Relaxed structures from a DFT study of these cases:
- Rh in place of one Al atom in the top plane of the Al/Ni-terminated NiAl(110) surface
- Rh in place of one Al atom 2.1 Å below the Al/Ni-terminated NiAl(110) surface
- Rh in place of one Al atom 4.2 Å below the Al/Ni-terminated NiAl(110) surface

They can include metastable forms, forms that only their symmetry keeps from distorting, and reference structures, such as a clean host or a free molecule. Many lattices were held, and may come from another functional. Learned potentials proposed many of the starting structures, and made any amorphous part.

A slab (35 Al, 36 Ni and 1 Rh atoms), relaxed in rev-vdW-DF2 with the first 24 atoms held:
72
Lattice="8.6358 0 0 -2.8786 8.1419 0 0 0 23.7" pbc="T T F"
Ni 0 0 5.5
Al 6.237 0.678 5.5
Ni 3.838 1.357 5.5
Al 1.439 2.035 5.5
Ni -0.96 2.714 5.5
Al 5.277 3.392 5.5
Ni 2.879 4.071 5.5
Al 0.48 4.75 5.5
Ni -1.919 5.428 5.5
Al 4.318 6.106 5.5
Ni 1.919 6.785 5.5
Al -0.48 7.463 5.5
Al 4.318 0 7.535
Ni 1.919 0.678 7.535
Al -0.48 1.357 7.535
Ni 5.757 2.035 7.535
Al 3.358 2.714 7.535
Ni 0.959 3.392 7.535
Al -1.439 4.071 7.535
Ni 4.798 4.75 7.535
Al 2.399 5.428 7.535
Ni 0 6.106 7.535
Al -2.399 6.785 7.535
Ni 3.838 7.463 7.535
Ni 2.884 4.064 9.55
Ni 1.914 6.792 9.55
Al 6.237 0.678 9.57
Ni 3.838 1.357 9.571
Al 1.439 2.036 9.57
Ni -0.957 2.718 9.568
Al 5.278 3.393 9.572
Al 0.48 4.75 9.563
Ni -1.919 5.428 9.575
Al 4.318 6.106 9.563
Al -0.48 7.462 9.572
Ni 5.755 8.137 9.568
Al 4.314 0.012 11.602
Ni 1.912 0.676 11.613
Al -0.479 1.357 11.593
Ni 5.766 2.038 11.613
Al 3.363 2.702 11.602
Ni 0.955 3.403 11.608
Al -1.438 4.076 11.605
Ni 4.796 4.761 11.617
Al 2.4 5.428 11.559
Ni 0.004 6.095 11.617
Al 6.237 6.781 11.605
Ni 3.844 7.454 11.608
Ni 2.88 4.057 13.542
Ni 1.919 6.799 13.542
Ni 0.004 -0.001 13.605
Al 6.244 0.679 13.639
Al 1.434 2.036 13.638
Ni 7.674 2.715 13.605
Al 5.277 3.397 13.643
Ni -1.918 5.428 13.62
Al -0.478 7.459 13.643
Ni 3.839 1.357 13.686
Al 0.517 4.764 13.681
Al 4.282 6.092 13.681
Ni 1.98 0.707 15.573
Ni 5.696 2.007 15.573
Ni 0.882 3.352 15.585
Ni 4.876 4.774 15.597
Ni -0.078 6.082 15.597
Ni 3.916 7.503 15.585
Al 7.171 4.034 15.749
Rh 2.399 5.428 15.672
Al -2.372 6.822 15.75
Al -0.48 1.357 15.754
Al 3.303 2.871 15.757
Al 1.495 7.984 15.757

A slab (35 Al, 36 Ni and 1 Rh atoms), relaxed in rev-vdW-DF2 with the first 24 atoms held:
72
Lattice="8.6358 0 0 -2.8786 8.1419 0 0 0 23.7" pbc="T T F"
Ni 0 0 5.5
Al 6.237 0.678 5.5
Ni 3.838 1.357 5.5
Al 1.439 2.035 5.5
Ni -0.96 2.714 5.5
Al 5.277 3.392 5.5
Ni 2.879 4.071 5.5
Al 0.48 4.75 5.5
Ni -1.919 5.428 5.5
Al 4.318 6.106 5.5
Ni 1.919 6.785 5.5
Al -0.48 7.463 5.5
Al 4.318 0 7.535
Ni 1.919 0.678 7.535
Al -0.48 1.357 7.535
Ni 5.757 2.035 7.535
Al 3.358 2.714 7.535
Ni 0.959 3.392 7.535
Al -1.439 4.071 7.535
Ni 4.798 4.75 7.535
Al 2.399 5.428 7.535
Ni 0 6.106 7.535
Al -2.399 6.785 7.535
Ni 3.838 7.463 7.535
Ni 0.014 0.01 9.546
Al 6.239 0.666 9.547
Al 4.315 6.118 9.547
Ni 1.904 6.774 9.546
Ni 3.831 1.368 9.578
Al 1.447 2.044 9.574
Ni -0.958 2.723 9.58
Al 5.277 3.392 9.565
Ni 2.876 4.061 9.58
Al 0.471 4.741 9.574
Ni -1.912 5.416 9.578
Al -0.48 7.463 9.566
Ni 5.777 1.955 11.529
Ni 4.776 4.829 11.53
Ni 1.946 0.704 11.602
Al -0.461 1.346 11.588
Ni 0.959 3.392 11.614
Al 2.38 5.439 11.587
Ni -0.028 6.081 11.602
Al -2.395 6.814 11.586
Ni 3.838 7.463 11.594
Al 1.435 8.112 11.586
Al 3.434 2.749 11.687
Al 7.12 4.035 11.688
Ni 8.63 0 13.627
Al 6.229 0.71 13.612
Ni 3.829 1.254 13.635
Al 1.462 2.03 13.646
Ni -0.876 2.638 13.636
Rh 5.278 3.392 13.633
Ni 2.797 4.147 13.635
Al 0.459 4.755 13.646
Ni -1.909 5.532 13.636
Al 4.327 6.075 13.612
Ni 1.927 6.785 13.627
Al -0.479 7.463 13.65
Ni 1.945 0.692 15.593
Ni 5.802 1.904 15.6
Al 3.432 2.747 15.625
Ni 0.96 3.393 15.58
Al 7.124 4.038 15.625
Ni 4.755 4.881 15.6
Ni -0.025 6.093 15.593
Ni 3.838 7.464 15.559
Al -0.454 1.344 15.805
Al 2.374 5.44 15.805
Al -2.396 6.818 15.804
Al 1.437 8.109 15.805

A slab (35 Al, 36 Ni and 1 Rh atoms), relaxed in rev-vdW-DF2 with the first 24 atoms held:
72
Lattice="8.6358 0 0 -2.8786 8.1419 0 0 0 23.7" pbc="T T F"
Ni 0 0 5.5
Al 6.237 0.678 5.5
Ni 3.838 1.357 5.5
Al 1.439 2.035 5.5
Ni -0.96 2.714 5.5
Al 5.277 3.392 5.5
Ni 2.879 4.071 5.5
Al 0.48 4.75 5.5
Ni -1.919 5.428 5.5
Al 4.318 6.106 5.5
Ni 1.919 6.785 5.5
Al -0.48 7.463 5.5
Al 4.318 0 7.535
Ni 1.919 0.678 7.535
Al -0.48 1.357 7.535
Ni 5.757 2.035 7.535
Al 3.358 2.714 7.535
Ni 0.959 3.392 7.535
Al -1.439 4.071 7.535
Ni 4.798 4.75 7.535
Al 2.399 5.428 7.535
Ni 0 6.106 7.535
Al -2.399 6.785 7.535
Ni 3.838 7.463 7.535
Ni 3.862 1.28 9.486
Ni 2.855 4.148 9.486
Ni 0.027 0.023 9.552
Al 6.252 0.671 9.563
Ni -0.959 2.714 9.564
Al 0.466 4.757 9.563
Ni 6.691 5.405 9.552
Al 4.321 6.127 9.563
Ni 1.92 6.785 9.593
Al -0.482 7.443 9.563
Al 1.517 2.069 9.65
Al 5.2 3.359 9.65
Al 4.29 0.086 11.603
Ni 1.87 0.573 11.618
Al -0.461 1.345 11.603
Ni 5.866 1.98 11.615
Rh 3.36 2.714 11.604
Ni 0.854 3.449 11.615
Al 7.18 4.084 11.603
Ni 4.849 4.855 11.618
Al 2.429 5.344 11.604
Ni 0.032 6.118 11.612
Al -2.398 6.785 11.606
Ni 3.809 7.453 11.612
Ni 0.024 0.022 13.643
Al 1.524 2.072 13.564
Ni -0.958 2.714 13.623
Al 5.195 3.356 13.564
Ni 6.695 5.406 13.643
Ni 1.92 6.785 13.595
Al 6.256 0.665 13.661
Ni 3.867 1.267 13.715
Ni 2.852 4.161 13.715
Al 0.463 4.763 13.661
Al 4.321 6.135 13.664
Al -0.48 7.435 13.664
Ni 1.911 0.697 15.558
Ni 5.755 2.056 15.556
Ni 0.964 3.373 15.556
Ni 4.808 4.731 15.558
Ni -0.015 6.097 15.6
Ni 3.856 7.473 15.6
Al -0.476 1.37 15.764
Al 3.359 2.714 15.764
Al 7.194 4.059 15.764
Al 2.393 5.449 15.784
Al -2.398 6.785 15.777
Al 1.447 8.122 15.784
